Relaxed surfaces of Ti2ZnN (Cmcm)

Miller indices refer to the conventional cell with roughly a = 3.0 Å, b = 16.2 Å, c = 4.2 Å. A slab's termination, or an adsorbate's site, needn't be the most stable one. Unless it was free, the lattice is the bulk crystal's, which may come from another functional.

A (010) slab with Cl added as an adsorbate (ClN16Ti32Zn16), relaxed in RPBE with the first 32 atoms held:
65
Lattice="6.0542 4.2073 0 -6.0542 4.2073 0 0 0 29.8443" pbc="T T F"
Zn 0 1.052 6.082
Zn -3.027 5.259 6.082
Zn 0 5.259 6.082
Zn 3.027 5.259 6.082
Ti -4.541 3.155 7.297
Ti -1.514 3.155 7.297
Ti 1.514 3.155 7.297
Ti 4.541 3.155 7.297
N -3.027 3.155 8.713
N 0 3.155 8.713
N 3.027 3.155 8.713
N 0 7.363 8.713
Ti 0 1.052 8.926
Ti -3.027 5.259 8.926
Ti 0 5.259 8.926
Ti 3.027 5.259 8.926
Ti -4.541 3.155 10.172
Ti -1.514 3.155 10.172
Ti 1.514 3.155 10.172
Ti 4.541 3.155 10.172
N -1.514 1.052 10.385
N 1.514 1.052 10.385
N -1.514 5.259 10.385
N 1.514 5.259 10.385
Ti 0 1.052 11.803
Ti -3.027 5.259 11.803
Ti 0 5.259 11.803
Ti 3.027 5.259 11.803
Zn -4.541 3.155 12.996
Zn -1.514 3.155 12.996
Zn 1.514 3.155 12.996
Zn 4.541 3.155 12.996
Zn -1.508 1.052 14.345
Zn 1.509 1.052 14.348
Zn -1.509 5.259 14.348
Zn 1.508 5.259 14.345
Ti -3.027 3.157 15.535
Ti 0 3.155 15.535
Ti 3.027 3.154 15.535
Ti 0 7.363 15.535
N -1.515 3.153 16.959
N 1.515 3.158 16.959
N 4.539 3.158 16.959
N 1.515 7.36 16.959
Ti -1.513 1.052 17.168
Ti -4.536 5.259 17.18
Ti -1.518 5.259 17.18
Ti 1.513 5.259 17.168
Ti -3.027 3.154 18.415
Ti 0 3.155 18.409
Ti 3.027 3.157 18.415
Ti 0 7.363 18.409
N -0.003 1.052 18.6
N 0.003 5.259 18.6
N 3.027 5.259 18.642
N -3.027 5.259 18.66
Ti -1.475 1.052 20.059
Ti 1.482 1.052 20.05
Ti -1.482 5.259 20.05
Ti 1.475 5.259 20.059
Zn 0 3.155 21.222
Zn 0 7.363 21.222
Zn -3.027 2.862 21.321
Zn 3.027 3.449 21.321
Cl -3.027 5.259 22.172

A (010) slab with Cl added as an adsorbate (ClN16Ti32Zn16), relaxed in RPBE with the first 32 atoms held:
65
Lattice="6.0542 4.2073 0 -6.0542 4.2073 0 0 0 29.8443" pbc="T T F"
Zn 0 1.052 6.082
Zn -3.027 5.259 6.082
Zn 0 5.259 6.082
Zn 3.027 5.259 6.082
Ti -4.541 3.155 7.297
Ti -1.514 3.155 7.297
Ti 1.514 3.155 7.297
Ti 4.541 3.155 7.297
N -3.027 3.155 8.713
N 0 3.155 8.713
N 3.027 3.155 8.713
N 0 7.363 8.713
Ti 0 1.052 8.926
Ti -3.027 5.259 8.926
Ti 0 5.259 8.926
Ti 3.027 5.259 8.926
Ti -4.541 3.155 10.172
Ti -1.514 3.155 10.172
Ti 1.514 3.155 10.172
Ti 4.541 3.155 10.172
N -1.514 1.052 10.385
N 1.514 1.052 10.385
N -1.514 5.259 10.385
N 1.514 5.259 10.385
Ti 0 1.052 11.803
Ti -3.027 5.259 11.803
Ti 0 5.259 11.803
Ti 3.027 5.259 11.803
Zn -4.541 3.155 12.996
Zn -1.514 3.155 12.996
Zn 1.514 3.155 12.996
Zn 4.541 3.155 12.996
Zn -1.514 1.054 14.347
Zn -4.535 5.26 14.345
Zn -1.514 5.258 14.346
Zn 1.508 5.26 14.345
Ti -3.025 3.146 15.547
Ti -0.002 3.146 15.547
Ti 3.028 3.161 15.535
Ti 0 7.368 15.535
N 4.541 3.167 16.949
N -4.539 3.159 16.963
N -1.514 3.155 16.966
N 1.512 3.159 16.963
Ti -1.514 1.058 17.188
Ti 1.505 1.056 17.161
Ti -1.514 5.258 17.157
Ti 1.522 5.263 17.161
Ti -3.021 3.154 18.444
Ti -0.006 3.154 18.444
Ti 3.037 3.163 18.412
Ti -0.01 7.37 18.412
N -0.016 1.048 18.642
N -3.036 5.261 18.607
N 0.009 5.261 18.607
N 3.043 5.256 18.642
Ti -4.53 5.248 20.011
Ti 1.503 5.248 20.011
Ti -1.514 5.322 19.995
Ti -1.514 1.111 20.128
Zn 2.895 3.137 21.235
Zn 0.132 7.344 21.235
Zn -3.167 3.318 21.317
Zn 0.14 3.318 21.317
Cl -1.514 1.956 22.627

A (150) slab with Cl added as an adsorbate (ClN16Ti32Zn16), relaxed in RPBE with the first 32 atoms held:
65
Lattice="8.4146 0 0 0 11.1942 0 0 0 22.3062" pbc="T T F"
Zn 1.052 4.35 6.199
Zn 5.259 4.35 6.199
N 3.155 0.622 6.356
N 7.363 0.622 6.356
Ti 1.052 0.476 6.501
Ti 5.259 0.476 6.501
N 1.052 9.583 6.476
N 5.259 9.583 6.476
Ti 3.155 2.617 6.568
Ti 7.363 2.617 6.568
Ti 3.155 9.808 6.736
Ti 7.363 9.808 6.736
Ti 1.052 7.551 6.785
Ti 5.259 7.551 6.785
Zn 3.155 5.618 6.931
Zn 7.363 5.618 6.931
Zn 1.052 2.538 8.363
Zn 5.259 2.538 8.363
Ti 3.155 0.653 8.6
Ti 7.363 0.653 8.6
Ti 1.052 9.659 8.667
Ti 5.259 9.659 8.667
N 1.052 7.552 8.791
N 5.259 7.552 8.791
N 3.155 9.782 8.802
N 7.363 9.782 8.802
Ti 1.052 5.472 8.94
Ti 5.259 5.472 8.94
Ti 3.155 7.69 8.919
Ti 7.363 7.69 8.919
Zn 3.155 3.579 9.252
Zn 7.363 3.579 9.252
Zn 1.052 0.531 10.521
Zn 5.259 0.541 10.528
Ti 1.052 7.579 10.876
Ti 5.259 7.592 10.884
Ti 3.207 9.811 10.87
Ti 7.31 9.811 10.87
N 1.052 5.493 11.016
N 5.259 5.514 11.015
N 3.154 7.735 11.038
N 7.364 7.735 11.038
Ti 3.158 5.628 11.139
Ti 7.36 5.628 11.139
Ti 1.052 3.438 11.193
Ti 5.259 3.443 11.19
Zn 3.156 1.56 11.425
Zn 7.361 1.56 11.425
Zn 1.052 9.881 12.62
Zn 5.259 9.549 12.984
Ti 1.052 5.506 13.13
Ti 5.259 5.482 13.07
Ti 2.968 7.718 13.069
Ti 7.55 7.718 13.069
Ti 1.052 1.486 13.211
Ti 5.259 1.479 13.217
Ti 3.15 3.62 13.287
Ti 7.368 3.62 13.287
N 3.179 5.681 13.291
N 7.338 5.681 13.291
N 1.052 3.472 13.441
N 5.259 3.476 13.424
Zn 3.177 10.954 13.602
Zn 7.34 10.954 13.602
Cl 1.052 7.396 14.89

A (150) slab with Cl added as an adsorbate (ClN16Ti32Zn16), relaxed in RPBE with the first 32 atoms held:
65
Lattice="8.4146 0 0 0 11.1942 0 0 0 22.3062" pbc="T T F"
Zn 1.052 4.35 6.199
Zn 5.259 4.35 6.199
N 3.155 0.622 6.356
N 7.363 0.622 6.356
Ti 1.052 0.476 6.501
Ti 5.259 0.476 6.501
N 1.052 9.583 6.476
N 5.259 9.583 6.476
Ti 3.155 2.617 6.568
Ti 7.363 2.617 6.568
Ti 3.155 9.808 6.736
Ti 7.363 9.808 6.736
Ti 1.052 7.551 6.785
Ti 5.259 7.551 6.785
Zn 3.155 5.618 6.931
Zn 7.363 5.618 6.931
Zn 1.052 2.538 8.363
Zn 5.259 2.538 8.363
Ti 3.155 0.653 8.6
Ti 7.363 0.653 8.6
Ti 1.052 9.659 8.667
Ti 5.259 9.659 8.667
N 1.052 7.552 8.791
N 5.259 7.552 8.791
N 3.155 9.782 8.802
N 7.363 9.782 8.802
Ti 1.052 5.472 8.94
Ti 5.259 5.472 8.94
Ti 3.155 7.69 8.919
Ti 7.363 7.69 8.919
Zn 3.155 3.579 9.252
Zn 7.363 3.579 9.252
Zn 1.062 0.525 10.578
Zn 5.249 0.525 10.578
Ti 1.054 7.595 10.879
Ti 5.257 7.595 10.879
Ti 3.155 9.808 10.861
Ti 7.363 9.824 10.855
N 1.05 5.507 11.006
N 5.261 5.507 11.006
N 3.155 7.732 11.006
N 7.363 7.739 11.012
Ti 3.155 5.624 11.133
Ti 7.363 5.631 11.137
Ti 1.032 3.441 11.215
Ti 5.279 3.441 11.215
Zn 3.155 1.565 11.483
Zn 7.363 1.56 11.47
Zn 1.115 9.633 12.88
Zn 5.196 9.633 12.88
Ti 3.155 7.74 13.014
Ti 7.363 7.759 13.013
Ti 1.051 5.506 13.068
Ti 5.26 5.506 13.068
Ti 0.951 1.521 13.338
Ti 5.36 1.521 13.338
Ti 3.155 3.634 13.311
N 3.155 5.711 13.322
N 7.363 5.742 13.334
N 1.069 3.529 13.422
N 5.242 3.529 13.422
Ti 7.363 3.675 13.403
Zn 7.363 10.67 13.457
Zn 3.155 11.021 13.577
Cl 7.363 1.87 15.168

A (150) slab with Cl added as an adsorbate (ClN16Ti32Zn16), relaxed in RPBE with the first 32 atoms held:
65
Lattice="8.4146 0 0 0 11.1942 0 0 0 22.3062" pbc="T T F"
Zn 1.052 4.35 6.199
Zn 5.259 4.35 6.199
N 3.155 0.622 6.356
N 7.363 0.622 6.356
Ti 1.052 0.476 6.501
Ti 5.259 0.476 6.501
N 1.052 9.583 6.476
N 5.259 9.583 6.476
Ti 3.155 2.617 6.568
Ti 7.363 2.617 6.568
Ti 3.155 9.808 6.736
Ti 7.363 9.808 6.736
Ti 1.052 7.551 6.785
Ti 5.259 7.551 6.785
Zn 3.155 5.618 6.931
Zn 7.363 5.618 6.931
Zn 1.052 2.538 8.363
Zn 5.259 2.538 8.363
Ti 3.155 0.653 8.6
Ti 7.363 0.653 8.6
Ti 1.052 9.659 8.667
Ti 5.259 9.659 8.667
N 1.052 7.552 8.791
N 5.259 7.552 8.791
N 3.155 9.782 8.802
N 7.363 9.782 8.802
Ti 1.052 5.472 8.94
Ti 5.259 5.472 8.94
Ti 3.155 7.69 8.919
Ti 7.363 7.69 8.919
Zn 3.155 3.579 9.252
Zn 7.363 3.579 9.252
Zn 1.05 0.525 10.529
Zn 5.261 0.525 10.529
Ti 1.039 7.594 10.902
Ti 5.272 7.594 10.902
Ti 3.155 9.814 10.852
Ti 7.363 9.797 10.891
N 1.048 5.503 11
N 5.263 5.503 11
N 3.155 7.735 11.011
Ti 3.155 5.625 11.131
Ti 7.363 5.636 11.131
N 7.363 7.734 11.051
Ti 1.071 3.435 11.189
Ti 5.24 3.435 11.189
Zn 3.155 1.538 11.43
Zn 7.363 1.597 11.385
Zn 1.067 9.744 12.811
Zn 5.244 9.744 12.811
Ti 3.155 7.726 13.003
Ti 1.054 5.46 13.057
Ti 5.257 5.46 13.057
Ti 1.063 1.467 13.201
Ti 5.248 1.467 13.201
Ti 7.363 7.69 13.18
Ti 3.155 3.604 13.297
Ti 7.363 3.59 13.286
N 7.363 5.638 13.271
N 3.155 5.698 13.323
N 1.054 3.454 13.434
N 5.257 3.454 13.434
Zn 7.363 10.996 13.612
Zn 3.155 10.964 13.681
Cl 7.363 8.223 15.432
